Relaxed structures: Im-3m Na(100) on I4/mmm Gd2BiO2(001)

8 cells of Na(100) on 9 of Gd2BiO2(001), with [011] along [010]; the film is strained by −1.6% and −1.6% in the plane and +2.7% along its normal. The learned potential PET-MAD placed the film on the substrate, for up to three pairs of terminations. DFT then relaxed up to 6 Å on each side of the interface, with the rest of the substrate held and the rest of the film rigid, and the same atoms of each slab alone.

The interface (18 Bi, 36 Gd, 48 Na and 36 O atoms), relaxed in r2SCAN+rVV10:
138
Lattice="11.6463 0 0 0 11.6463 0 0 0 38.4" pbc="T T F"
Gd 1.939 1.944 7.496
Gd 5.821 1.944 7.496
Gd 9.703 1.944 7.496
Gd 1.939 5.826 7.496
Gd 5.821 5.826 7.496
Gd 9.703 5.826 7.496
Gd 1.939 9.709 7.496
Gd 5.821 9.709 7.496
Gd 9.703 9.709 7.496
O 3.88 1.944 8.448
O 7.762 1.944 8.448
O 11.644 1.944 8.448
O 3.88 5.827 8.448
O 7.762 5.827 8.448
O 11.644 5.827 8.448
O 3.88 9.709 8.448
O 7.762 9.709 8.448
O 11.644 9.709 8.448
O 1.94 0.002 8.45
O 5.822 0.002 8.45
O 9.704 0.002 8.45
O 1.94 3.884 8.45
O 5.822 3.884 8.45
O 9.704 3.884 8.45
O 1.94 7.766 8.45
O 5.822 7.766 8.45
O 9.704 7.766 8.45
Gd 3.878 0.002 9.671
Gd 7.761 0.002 9.671
Gd 11.643 0.002 9.671
Gd 3.878 3.884 9.671
Gd 7.761 3.884 9.671
Gd 11.643 3.884 9.671
Gd 3.878 7.766 9.671
Gd 7.761 7.766 9.671
Gd 11.643 7.766 9.671
Bi 1.941 1.941 11.721
Bi 5.823 1.941 11.721
Bi 9.705 1.941 11.721
Bi 1.941 5.823 11.721
Bi 5.823 5.823 11.721
Bi 9.705 5.823 11.721
Bi 1.941 9.705 11.721
Bi 5.823 9.705 11.721
Bi 9.705 9.705 11.721
Gd 0.002 3.883 13.884
Gd 3.884 3.889 13.895
Gd 7.763 3.883 13.888
Gd 0.007 7.763 13.893
Gd 3.882 7.763 13.908
Gd 7.759 7.765 13.892
Gd 0.002 11.642 13.889
Gd 3.881 11.638 13.895
Gd 7.764 11.644 13.886
O 0.003 1.939 15.02
O 3.882 1.94 15.014
O 7.762 1.941 15.022
O 1.94 3.886 15.033
O 5.824 3.889 15.044
O 9.707 3.885 15.022
O 0.006 5.821 15.036
O 7.76 5.823 15.036
O 9.705 7.764 15.018
O 0.005 9.704 15.04
O 7.76 9.706 15.039
O 1.94 11.637 15.044
O 5.825 11.642 15.033
O 9.704 11.64 15.026
O 3.882 5.824 15.057
O 1.943 7.764 15.054
O 5.823 7.763 15.05
O 3.882 9.703 15.056
Gd 1.944 1.942 16.144
Gd 5.821 1.938 16.145
Gd 9.706 1.941 16.134
Gd 9.704 5.826 16.145
Gd 9.707 9.7 16.149
Gd 1.935 5.817 16.164
Gd 5.83 5.824 16.166
Gd 1.936 9.704 16.168
Gd 5.829 9.709 16.163
Bi 7.822 0.112 18.534
Bi 11.504 0.103 18.512
Bi 3.958 0.176 18.49
Bi 3.807 3.704 18.485
Bi 7.922 3.798 18.508
Bi 11.581 3.765 18.528
Bi 3.911 7.767 18.475
Bi 7.841 7.755 18.478
Bi 11.541 7.76 18.467
Na 5.801 5.745 20.106
Na 1.954 9.749 20.093
Na 1.94 5.853 20.16
Na 5.819 9.694 20.193
Na 1.848 1.869 20.394
Na 5.93 2.034 20.382
Na 9.697 5.811 20.39
Na 9.725 9.722 20.367
Na 9.712 1.952 20.781
Na 3.888 7.757 22.507
Na 7.223 11.071 22.894
Na 0.643 4.559 22.957
Na 7.136 4.588 22.987
Na 0.656 11.015 22.96
Na 3.899 2.04 23.163
Na 9.761 7.798 23.302
Na 6.668 7.829 24.819
Na 3.944 10.613 24.779
Na 3.895 5.021 24.862
Na 1.168 7.814 24.857
Na 0.92 1.978 25.13
Na 6.893 1.961 25.124
Na 9.72 4.747 25.149
Na 9.738 10.855 25.151
Na 3.912 1.984 27.38
Na 9.735 1.984 27.38
Na 1 4.895 27.38
Na 6.823 4.895 27.38
Na 3.912 7.807 27.38
Na 9.735 7.807 27.38
Na 1 10.718 27.38
Na 6.823 10.718 27.38
Na 1.001 1.983 29.502
Na 6.824 1.983 29.502
Na 3.912 4.894 29.502
Na 9.735 4.894 29.502
Na 1.001 7.806 29.502
Na 6.824 7.806 29.502
Na 3.912 10.717 29.502
Na 9.735 10.717 29.502
Na 3.917 1.984 31.717
Na 9.74 1.984 31.717
Na 1.005 4.895 31.717
Na 6.828 4.895 31.717
Na 3.917 7.807 31.717
Na 9.74 7.807 31.717
Na 1.005 10.718 31.717
Na 6.828 10.718 31.717

The slab of I4/mmm Gd2BiO2(001) alone (18 Bi, 36 Gd and 36 O atoms), relaxed in r2SCAN+rVV10:
90
Lattice="11.6463 0 0 0 11.6463 0 0 0 25.6" pbc="T T F"
Gd 1.939 1.944 7.133
Gd 5.821 1.944 7.133
Gd 9.703 1.944 7.133
Gd 1.939 5.826 7.133
Gd 5.821 5.826 7.133
Gd 9.703 5.826 7.133
Gd 1.939 9.709 7.133
Gd 5.821 9.709 7.133
Gd 9.703 9.709 7.133
O 1.94 0.002 8.087
O 5.822 0.002 8.087
O 9.704 0.002 8.087
O 3.88 1.944 8.084
O 7.762 1.944 8.084
O 11.644 1.944 8.084
O 1.94 3.884 8.087
O 5.822 3.884 8.087
O 9.704 3.884 8.087
O 3.88 5.827 8.084
O 7.762 5.827 8.084
O 11.644 5.827 8.084
O 1.94 7.766 8.087
O 5.822 7.766 8.087
O 9.704 7.766 8.087
O 3.88 9.709 8.084
O 7.762 9.709 8.084
O 11.644 9.709 8.084
Gd 3.878 0.002 9.307
Gd 7.761 0.002 9.307
Gd 11.643 0.002 9.307
Gd 3.878 3.884 9.307
Gd 7.761 3.884 9.307
Gd 11.643 3.884 9.307
Gd 3.878 7.766 9.307
Gd 7.761 7.766 9.307
Gd 11.643 7.766 9.307
Bi 1.941 1.941 11.357
Bi 5.823 1.941 11.357
Bi 9.705 1.941 11.357
Bi 1.941 5.823 11.357
Bi 5.823 5.823 11.357
Bi 9.705 5.823 11.357
Bi 1.941 9.705 11.357
Bi 5.823 9.705 11.357
Bi 9.705 9.705 11.357
Gd 7.764 7.788 13.498
Gd 3.896 0.005 13.571
Gd 7.769 0.014 13.583
Gd 11.627 0.012 13.574
Gd 7.763 3.836 13.575
Gd 0.031 3.865 13.634
Gd 3.854 3.874 13.638
Gd 0.016 7.77 13.573
Gd 3.868 7.763 13.586
O 1.94 0 14.636
O 7.767 5.828 14.573
O 5.832 7.783 14.634
O 9.7 7.786 14.623
O 7.766 9.706 14.643
O 5.822 0.013 14.69
O 9.707 0.016 14.702
O 3.883 1.934 14.741
O 7.764 1.924 14.749
O 5.817 3.843 14.701
O 9.713 3.844 14.687
O 0.025 5.826 14.701
O 3.859 5.825 14.728
O 0.013 9.711 14.679
O 3.869 9.707 14.691
O 11.643 1.933 14.756
O 1.94 7.757 14.752
O 1.943 3.884 14.868
Gd 9.671 5.844 15.748
Gd 5.87 5.839 15.755
Gd 1.933 9.744 15.831
Gd 5.843 9.71 15.81
Gd 9.693 9.703 15.815
Gd 1.943 1.841 15.869
Gd 5.821 1.91 15.893
Gd 9.692 1.922 15.891
Gd 1.925 5.874 15.903
Bi 7.836 3.968 18.071
Bi 7.747 11.179 18.195
Bi 3.52 0.046 18.261
Bi 4.498 7.511 18.346
Bi 11.12 7.593 18.305
Bi 7.781 8.073 18.344
Bi 0.47 11.576 18.292
Bi 4.803 4.519 18.62
Bi 10.914 4.584 18.562

The strained slab of Im-3m Na(100) alone (48 Na atoms), relaxed in r2SCAN+rVV10:
48
Lattice="11.6463 0 0 0 11.6463 0 0 0 24" pbc="T T F"
Na 1.018 1.994 6.381
Na 6.841 1.994 6.381
Na 3.929 4.906 6.381
Na 9.752 4.906 6.381
Na 1.018 7.817 6.381
Na 6.841 7.817 6.381
Na 3.929 10.729 6.381
Na 9.752 10.729 6.381
Na 3.928 1.995 8.621
Na 9.751 1.995 8.621
Na 1.016 4.907 8.621
Na 6.839 4.907 8.621
Na 3.928 7.818 8.621
Na 9.751 7.818 8.621
Na 1.016 10.73 8.621
Na 6.839 10.73 8.621
Na 1.015 1.996 10.819
Na 6.838 1.996 10.819
Na 3.927 4.907 10.819
Na 9.75 4.907 10.819
Na 1.015 7.819 10.819
Na 6.838 7.819 10.819
Na 3.927 10.73 10.819
Na 9.75 10.73 10.819
Na 3.927 1.996 13.068
Na 9.75 1.996 13.068
Na 1.015 4.908 13.068
Na 6.838 4.908 13.068
Na 3.927 7.82 13.068
Na 9.75 7.82 13.068
Na 1.015 10.731 13.068
Na 6.838 10.731 13.068
Na 1.016 1.996 15.19
Na 6.839 1.996 15.19
Na 3.927 4.907 15.19
Na 9.75 4.907 15.19
Na 1.016 7.819 15.19
Na 6.839 7.819 15.19
Na 3.927 10.73 15.19
Na 9.75 10.73 15.19
Na 3.932 1.996 17.405
Na 9.755 1.996 17.405
Na 1.02 4.908 17.405
Na 6.843 4.908 17.405
Na 3.932 7.82 17.405
Na 9.755 7.82 17.405
Na 1.02 10.731 17.405
Na 6.843 10.731 17.405

The interface (18 Bi, 36 Gd, 48 Na and 36 O atoms), relaxed in r2SCAN+rVV10:
138
Lattice="11.6463 0 0 0 11.6463 0 0 0 38.4" pbc="T T F"
Bi 3.873 0 6.833
Bi 7.755 0 6.833
Bi 11.637 0 6.833
Bi 3.873 3.882 6.833
Bi 7.755 3.882 6.833
Bi 11.637 3.882 6.833
Bi 3.873 7.764 6.833
Bi 7.755 7.764 6.833
Bi 11.637 7.764 6.833
Gd 1.93 1.942 9.297
Gd 5.812 1.942 9.297
Gd 9.694 1.942 9.297
Gd 1.93 5.824 9.297
Gd 5.812 5.824 9.297
Gd 9.694 5.824 9.297
Gd 1.93 9.706 9.297
Gd 5.812 9.706 9.297
Gd 9.694 9.706 9.297
O 1.932 0.001 10.401
O 5.814 0.001 10.401
O 9.696 0.001 10.401
O 3.873 1.942 10.401
O 7.755 1.942 10.401
O 11.637 1.942 10.401
O 1.932 3.883 10.401
O 5.814 3.883 10.401
O 9.696 3.883 10.401
O 3.873 5.825 10.401
O 7.755 5.825 10.401
O 11.637 5.825 10.401
O 1.932 7.765 10.401
O 5.814 7.765 10.401
O 9.696 7.765 10.401
O 3.873 9.707 10.401
O 7.755 9.707 10.401
O 11.637 9.707 10.401
Gd 3.871 0.003 11.48
Gd 7.753 0.003 11.48
Gd 11.636 0.003 11.48
Gd 3.871 3.885 11.48
Gd 7.753 3.885 11.48
Gd 11.636 3.885 11.48
Gd 3.871 7.767 11.48
Gd 7.753 7.767 11.48
Gd 11.636 7.767 11.48
Bi 1.941 1.941 13.68
Bi 5.823 1.941 13.68
Bi 9.705 1.941 13.68
Bi 1.941 5.823 13.68
Bi 5.823 5.823 13.68
Bi 9.705 5.823 13.68
Bi 1.941 9.705 13.68
Bi 5.823 9.705 13.68
Bi 9.705 9.705 13.68
Gd 7.763 0.005 15.822
Gd 11.643 0.005 15.823
Gd 3.881 3.908 15.81
Gd 7.761 3.886 15.821
Gd 11.643 3.885 15.822
Gd 0.018 7.768 15.808
Gd 3.882 7.765 15.837
Gd 7.739 7.767 15.81
Gd 3.88 11.63 15.809
O 9.702 0.008 17.026
O 3.881 1.946 16.961
O 7.764 1.946 17.023
O 11.64 1.945 17.026
O 1.94 3.897 17.011
O 5.819 3.897 17.014
O 9.702 3.884 17.023
O 0.008 5.829 17.013
O 3.881 5.831 17.04
O 7.751 5.828 17.014
O 1.944 7.767 17.033
O 5.817 7.767 17.04
O 9.702 7.767 16.961
O 0.009 9.707 17.013
O 3.881 9.704 17.033
O 7.75 9.707 17.011
O 1.941 11.639 17.013
O 5.819 11.64 17.013
Gd 1.96 1.946 18.03
Gd 5.8 1.946 18.032
Gd 9.702 5.848 18.032
Gd 9.701 9.688 18.03
Gd 9.7 1.948 18.082
Gd 1.936 5.828 18.089
Gd 5.823 5.825 18.094
Gd 1.941 9.707 18.085
Gd 5.82 9.711 18.089
Na 3.828 0.011 20.959
Na 3.795 4.026 20.959
Na 11.636 7.821 20.958
Na 7.623 7.854 20.959
Na 6.962 2.136 21.441
Na 0.522 2.167 21.356
Na 9.509 4.683 21.438
Na 9.478 11.125 21.355
Na 3.787 7.862 21.483
Na 0.985 10.662 22.938
Na 1.038 5.17 23.104
Na 6.419 5.23 23.123
Na 6.479 10.609 23.109
Na 3.713 2.067 23.726
Na 9.582 7.932 23.726
Na 9.599 2.047 23.755
Na 6.642 2.103 25.542
Na 9.546 5.004 25.541
Na 3.73 5.176 25.522
Na 1.03 7.943 25.459
Na 6.472 7.917 25.523
Na 3.705 10.62 25.46
Na 0.835 2.083 25.579
Na 9.566 10.812 25.579
Na 3.732 2.093 27.924
Na 9.555 2.093 27.924
Na 0.82 5.004 27.924
Na 6.643 5.004 27.924
Na 3.732 7.916 27.924
Na 9.555 7.916 27.924
Na 0.82 10.827 27.924
Na 6.643 10.827 27.924
Na 0.821 2.092 30.046
Na 6.644 2.092 30.046
Na 3.732 5.003 30.046
Na 9.555 5.003 30.046
Na 0.821 7.915 30.046
Na 6.644 7.915 30.046
Na 3.732 10.827 30.046
Na 9.555 10.827 30.046
Na 3.737 2.093 32.261
Na 9.56 2.093 32.261
Na 0.825 5.004 32.261
Na 6.648 5.004 32.261
Na 3.737 7.916 32.261
Na 9.56 7.916 32.261
Na 0.825 10.827 32.261
Na 6.648 10.827 32.261
